Relaxed point defects in Zr4O5N2 (I4cm)

Each is one defect in a periodic cell, named by the atoms that it adds and removes. Nearby atoms may have rearranged, and its site needn't be the most stable one. Unless it was free, the lattice is the bulk crystal's, which may come from another functional.

Sc in place of one Zr atom (N16O40ScZr31, charge +1), loosely relaxed in r2SCAN:
88
Lattice="0 0 10.0893 10.2102 0 0 0 10.2102 0" pbc="T T T"
Zr -0.001 0.002 0.043
Zr 5.105 5.106 0.043
Zr 2.707 2.398 0.299
Zr 7.886 2.783 0.28
Zr 2.323 7.431 0.285
Zr 7.501 7.813 0.299
Zr 10.209 5.106 0.367
Sc 5.105 0.002 0.607
N 6.539 1.435 1.203
N 1.415 3.689 1.152
N 8.793 6.522 1.154
N 3.672 8.779 1.201
O 1.351 1.043 1.3
O 9.15 1.422 1.294
O 4.061 3.753 1.299
O 6.526 4.047 1.293
O 3.683 6.165 1.295
O 6.146 6.459 1.301
O 1.058 8.79 1.296
O 8.856 9.168 1.298
O 3.827 1.277 1.793
O 8.988 3.885 1.847
O 1.22 6.327 1.848
O 6.381 8.933 1.794
Zr 7.719 0.315 2.536
Zr 5.418 2.615 2.535
Zr 4.788 7.597 2.536
Zr 2.49 9.896 2.536
Zr 0.293 2.48 2.586
Zr 2.625 4.812 2.586
Zr 7.582 5.399 2.586
Zr 9.915 7.733 2.586
N 6.237 1.134 3.945
O 1.516 1.192 3.869
O 9.017 1.546 3.859
O 3.912 3.588 3.868
O 6.649 3.913 3.859
O 3.558 6.296 3.861
O 6.296 6.623 3.869
O 1.19 8.665 3.861
O 8.691 9.019 3.868
N 3.972 9.08 3.945
N 1.126 3.978 3.967
N 9.082 6.233 3.967
Zr -0.001 0 5.082
Zr 5.104 5.106 5.081
Zr 7.462 2.358 5.25
Zr 2.749 7.855 5.247
Zr 2.349 2.756 5.309
Zr 7.859 7.456 5.309
Zr 5.104 0.001 5.353
Zr 0 5.107 5.401
N 3.717 1.388 6.168
N 8.825 3.722 6.231
N 1.385 6.492 6.232
N 6.491 8.824 6.168
O 8.814 1.07 6.327
O 1.058 1.385 6.346
O 6.174 3.711 6.327
O 3.72 4.046 6.345
O 6.489 6.165 6.345
O 4.035 6.501 6.329
O 9.149 8.827 6.345
O 1.395 9.142 6.328
O 6.397 1.294 6.769
O 3.812 8.918 6.769
O 1.247 3.856 6.869
O 8.96 6.354 6.869
Zr 2.539 0.218 7.547
Zr 4.887 2.566 7.546
Zr 5.322 7.646 7.547
Zr 7.669 9.994 7.546
Zr 9.943 2.511 7.591
Zr 7.614 4.84 7.591
Zr 2.595 5.369 7.59
Zr 0.263 7.701 7.59
N 4.563 0.543 8.696
N 5.646 9.67 8.696
O 8.795 1.19 8.895
O 1.441 1.538 8.887
O 3.564 3.663 8.886
O 6.293 3.692 8.895
O 3.912 6.521 8.895
O 6.641 6.547 8.887
O 8.766 8.672 8.886
O 1.414 9.018 8.896
N 9.096 3.994 9.015
N 1.114 6.22 9.016

Sc in place of one Zr atom (N16O40ScZr31, charge +3, atomic moments summing to 1.3 μB), loosely relaxed in r2SCAN:
88
Lattice="0 0 10.0893 10.2102 0 0 0 10.2102 0" pbc="T T T"
Zr 5.099 5.099 0.051
Zr 10.203 10.206 0.051
Zr 2.68 2.42 0.308
Zr 7.886 2.782 0.27
Zr 2.325 7.432 0.274
Zr 7.524 7.786 0.309
Zr 0 5.107 0.361
Sc 5.104 0 0.803
N 6.536 1.433 1.209
N 1.406 3.697 1.151
N 8.801 6.513 1.15
N 3.673 8.78 1.207
O 1.352 1.048 1.302
O 9.146 1.418 1.284
O 4.052 3.751 1.306
O 6.522 4.043 1.284
O 3.683 6.166 1.283
O 6.151 6.458 1.303
O 1.059 8.79 1.284
O 8.855 9.159 1.306
O 3.827 1.277 1.821
O 8.985 3.882 1.839
O 1.221 6.328 1.841
O 6.38 8.933 1.821
Zr 7.737 0.317 2.548
Zr 5.421 2.633 2.548
Zr 4.783 7.578 2.545
Zr 2.471 9.891 2.545
Zr 0.284 2.485 2.581
Zr 2.616 4.821 2.584
Zr 7.588 5.391 2.581
Zr 9.924 7.723 2.584
O 1.52 1.187 3.871
O 9.019 1.544 3.851
O 3.916 3.584 3.873
O 6.647 3.916 3.851
O 3.559 6.296 3.851
O 6.29 6.627 3.871
O 1.189 8.666 3.851
O 8.688 9.023 3.874
N 6.235 1.132 3.963
N 1.134 3.968 3.968
N 9.072 6.241 3.968
N 3.975 9.082 3.963
Zr 10.208 0.002 5.028
Zr 5.104 5.105 5.027
Zr 7.466 2.363 5.249
Zr 2.745 7.852 5.247
Zr 2.354 2.751 5.297
Zr 7.855 7.461 5.297
Zr 5.104 0.001 5.381
Zr 0 5.107 5.386
N 8.831 3.727 6.233
N 1.38 6.487 6.234
O 8.843 1.082 6.3
O 1.06 1.374 6.334
N 3.728 1.378 6.26
O 6.185 3.74 6.3
O 3.732 4.044 6.335
O 6.477 6.167 6.333
O 4.025 6.472 6.3
N 6.481 8.835 6.26
O 9.147 8.839 6.336
O 1.365 9.133 6.3
O 6.417 1.315 6.806
O 3.793 8.899 6.805
O 1.26 3.845 6.857
O 8.948 6.368 6.857
Zr 2.425 0.206 7.487
Zr 4.9 2.682 7.486
Zr 5.31 7.532 7.486
Zr 7.785 10.008 7.486
Zr 9.949 2.533 7.591
Zr 7.636 4.846 7.592
Zr 2.575 5.365 7.589
Zr 0.259 7.681 7.589
N 4.657 0.451 8.753
N 5.555 9.764 8.753
O 8.797 1.193 8.88
O 1.46 1.528 8.875
O 3.584 3.651 8.883
O 6.296 3.693 8.88
O 3.913 6.518 8.879
O 6.632 6.568 8.875
O 8.754 8.692 8.884
O 1.412 9.019 8.88
N 9.1 3.997 9.01
N 1.113 6.219 9.009

Sc in place of one Zr atom (N16O40ScZr31, charge +2, atomic moments summing to 0.7 μB), loosely relaxed in r2SCAN:
88
Lattice="0 0 10.0893 10.2102 0 0 0 10.2102 0" pbc="T T T"
Zr 10.181 10.196 0.019
Zr 2.822 2.258 0.152
Zr 7.866 2.753 0.223
Zr 2.352 7.466 0.206
Zr 7.465 7.86 0.201
Zr 5.124 10.194 0.343
Zr 10.171 5.122 0.449
N 6.474 1.389 1.142
N 8.867 6.463 1.099
N 3.72 8.848 1.141
O 1.363 1.127 1.227
O 3.93 3.754 1.226
O 9.065 1.306 1.274
O 6.439 4.027 1.283
O 3.817 6.256 1.275
O 6.231 6.497 1.278
O 1.071 8.84 1.28
O 8.821 9.095 1.282
O 8.922 3.814 1.728
O 1.324 6.359 1.742
O 3.847 1.264 1.797
O 6.36 8.962 1.799
N 1.224 3.839 2.277
Zr 7.67 0.264 2.537
Zr 5.376 2.599 2.52
Zr 7.589 5.361 2.532
Zr 4.854 7.682 2.541
Zr 9.941 7.728 2.543
Zr 2.482 9.944 2.52
Sc 0.088 2.199 2.593
Zr 2.884 4.992 2.572
N 1.069 4.056 3.627
O 3.921 3.607 3.841
O 6.654 3.907 3.85
O 6.337 6.63 3.844
O 1.193 8.664 3.846
O 8.678 8.958 3.834
N 6.195 1.142 3.938
O 1.513 1.174 3.865
O 8.939 1.418 3.896
N 9.106 6.204 3.912
O 3.65 6.374 3.891
N 3.972 9.119 3.944
Zr 5.175 5.118 5.091
Zr 10.197 10.17 5.071
Zr 2.391 2.685 5.248
Zr 7.441 2.317 5.284
Zr 7.873 7.447 5.252
Zr 2.783 7.891 5.291
Zr 5.11 0 5.396
Zr 10.179 5.137 5.389
N 3.689 1.414 6.181
N 8.828 3.707 6.17
N 1.402 6.491 6.169
N 6.501 8.817 6.169
O 8.814 1.056 6.341
O 1.059 1.362 6.32
O 6.188 3.71 6.335
O 3.743 4.044 6.302
O 6.526 6.168 6.336
O 4.054 6.508 6.332
O 9.15 8.794 6.327
O 1.398 9.131 6.336
O 1.267 3.834 6.68
O 9.003 6.312 6.806
O 6.335 1.244 6.863
O 3.865 8.985 6.868
Zr 2.614 5.387 7.547
Zr 2.462 0.291 7.567
Zr 9.921 2.492 7.556
Zr 4.809 2.646 7.561
Zr 7.637 4.794 7.586
Zr 5.411 7.607 7.572
Zr 0.307 7.686 7.587
Zr 7.723 9.906 7.574
O 8.718 1.192 8.884
O 1.25 1.609 8.869
O 6.282 3.602 8.888
O 3.503 3.852 8.863
O 6.646 6.299 8.885
O 3.916 6.599 8.88
O 9.015 8.665 8.883
O 1.521 9.024 8.89
N 3.972 1.129 9.019
N 9.12 3.979 8.998
N 1.135 6.195 9.001
N 6.243 9.074 8.995
Zr 5.158 5.14 10.074

Sc in place of one Zr atom (N32O80ScZr63, charge -1), loosely relaxed in r2SCAN:
176
Lattice="0 10.2102 -10.0893 10.2102 0 -10.0893 -10.2102 0 -10.0893" pbc="T T T"
O 1.191 8.685 -26.414
O -1.524 9.02 -26.412
Zr -2.332 7.442 -24.985
Zr 2.768 7.876 -24.985
Zr 0 5.102 -24.866
N 1.393 6.499 -24.08
N -3.709 8.816 -24.081
O -1.057 8.812 -23.94
O 1.398 9.151 -23.94
O -1.246 6.351 -23.399
O 3.859 8.964 -23.397
Zr 2.611 5.406 -22.687
Zr -4.804 7.598 -22.688
Zr 0.305 7.715 -22.686
Zr -2.495 9.906 -22.686
O -3.573 6.3 -21.373
O 3.91 6.635 -21.373
O -1.192 8.683 -21.372
O 1.527 9.017 -21.372
N -1.127 3.989 -21.265
N 1.128 6.235 -21.267
N -3.975 9.081 -21.27
N 6.224 9.082 -21.266
Zr -5.105 5.104 -20.171
Zr 5.106 5.105 -20.17
Sc 0.003 0.002 -20.12
Zr -2.328 2.749 -19.947
Zr 2.34 7.442 -19.936
Zr -2.768 7.871 -19.935
Zr 7.462 7.884 -19.942
Zr -0.003 5.102 -19.823
Zr 5.108 10.208 -19.822
N 1.394 3.718 -19.039
N -1.392 6.5 -19.034
N -6.49 8.816 -19.035
N 3.711 8.818 -19.032
O 1.398 1.079 -18.882
O -1.078 1.397 -18.889
O 4.044 3.705 -18.9
O -3.707 4.043 -18.899
O -6.503 6.166 -18.899
O 3.708 6.163 -18.898
O -4.046 6.502 -18.899
O 6.167 6.504 -18.9
O -9.131 8.812 -18.888
O 1.058 8.812 -18.897
O 8.812 9.13 -18.883
O -1.397 9.153 -18.898
O -1.243 3.862 -18.354
O 1.248 6.355 -18.351
O -3.854 8.961 -18.352
O 6.348 8.967 -18.354
Zr -2.481 0.298 -17.656
Zr 0.297 2.483 -17.655
Zr 9.913 7.727 -17.656
Zr -7.727 9.911 -17.655
Zr -4.799 2.609 -17.641
Zr 2.609 4.798 -17.641
Zr -2.611 5.404 -17.645
Zr 7.602 5.411 -17.641
Zr -5.411 7.6 -17.641
Zr 4.806 7.598 -17.645
Zr -0.303 7.716 -17.638
Zr 2.494 9.906 -17.639
O 1.524 1.19 -16.322
O -1.191 1.524 -16.325
O -6.298 3.58 -16.33
O 3.912 3.576 -16.329
O -3.576 3.911 -16.327
O 6.631 3.912 -16.329
O -6.634 6.298 -16.328
O 3.58 6.298 -16.33
O -3.912 6.629 -16.329
O 6.299 6.633 -16.329
O 1.195 8.682 -16.328
O -1.526 9.016 -16.328
N -3.977 1.128 -16.223
N 1.128 3.977 -16.225
N -1.128 6.234 -16.225
N 9.083 6.232 -16.225
N -6.232 9.081 -16.222
N 3.976 9.082 -16.224
Zr 0 -0.001 -15.129
Zr -5.105 5.104 -15.127
Zr 5.105 5.104 -15.127
Zr -2.768 2.333 -14.896
Zr 7.444 2.337 -14.886
Zr -7.874 2.766 -14.885
Zr 2.332 2.767 -14.896
Zr -2.336 7.443 -14.884
Zr 2.767 7.872 -14.886
Zr -5.108 0 -14.778
Zr 5.108 -0.001 -14.777
Zr 0 5.108 -14.777
N -6.503 1.389 -13.986
N 3.709 1.393 -13.992
N -1.392 3.71 -13.99
N 8.821 3.707 -13.985
N 1.39 6.502 -13.985
N -3.707 8.82 -13.985
O -1.398 1.057 -13.851
O -4.046 3.705 -13.852
O 6.163 3.708 -13.855
O -6.501 4.047 -13.855
O 3.707 4.045 -13.854
O -3.709 6.162 -13.855
O 6.504 6.163 -13.853
O -6.164 6.503 -13.852
O 4.048 6.501 -13.855
O -1.049 8.809 -13.854
O 1.4 9.16 -13.855
O 1.058 1.396 -13.85
O -3.859 1.245 -13.308
O 6.348 1.246 -13.314
O -8.963 3.86 -13.311
O 1.247 3.857 -13.31
O -1.247 6.348 -13.312
O 3.863 8.963 -13.314
Zr -7.732 0.303 -12.574
Zr 2.496 0.303 -12.596
Zr -0.304 2.494 -12.597
Zr 9.903 2.477 -12.575
Zr -5.412 2.606 -12.594
Zr 4.804 2.61 -12.598
Zr -2.611 4.803 -12.597
Zr 7.603 4.798 -12.595
Zr 2.608 5.41 -12.595
Zr -4.798 7.603 -12.595
Zr 0.307 7.732 -12.575
Zr -2.478 9.905 -12.574
O -1.527 1.192 -11.283
O 8.63 1.239 -11.307
O 1.193 1.526 -11.282
O -8.984 1.56 -11.299
O -3.91 3.574 -11.283
O 6.294 3.583 -11.288
O -6.628 3.916 -11.287
O 3.574 3.909 -11.284
O -3.582 6.293 -11.287
O 3.917 6.626 -11.288
O -1.228 8.645 -11.303
O 1.581 8.969 -11.306
N -6.224 1.127 -11.177
N 3.976 1.128 -11.18
N -1.128 3.974 -11.178
N 1.128 6.22 -11.176
Zr 0 -0.001 -10.081
Zr -7.46 2.325 -9.852
Zr 2.329 7.461 -9.858
Zr 2.768 2.338 -9.846
Zr -2.339 2.767 -9.847
Zr -5.108 0.001 -9.733
Zr 0.004 5.108 -9.734
N -3.71 1.391 -8.944
N 6.491 1.393 -8.947
N 1.393 3.709 -8.944
N -1.393 6.491 -8.95
O 1.397 1.056 -8.808
O -1.057 1.396 -8.808
O 4.046 3.707 -8.81
O -3.707 4.045 -8.808
O -6.347 1.242 -8.265
O 3.855 1.248 -8.263
O -1.248 3.854 -8.262
O 1.244 6.348 -8.264
Zr -4.805 2.611 -7.555
Zr 2.611 4.805 -7.555
Zr -2.493 0.303 -7.55
Zr 0.303 2.494 -7.549
O 1.527 1.193 -6.238
O -1.195 1.527 -6.239
N -3.976 1.128 -6.134
N 1.128 3.975 -6.136
Zr 0 -0.001 -5.033
O -1.4 1.048 -3.766
O 1.049 1.4 -3.764
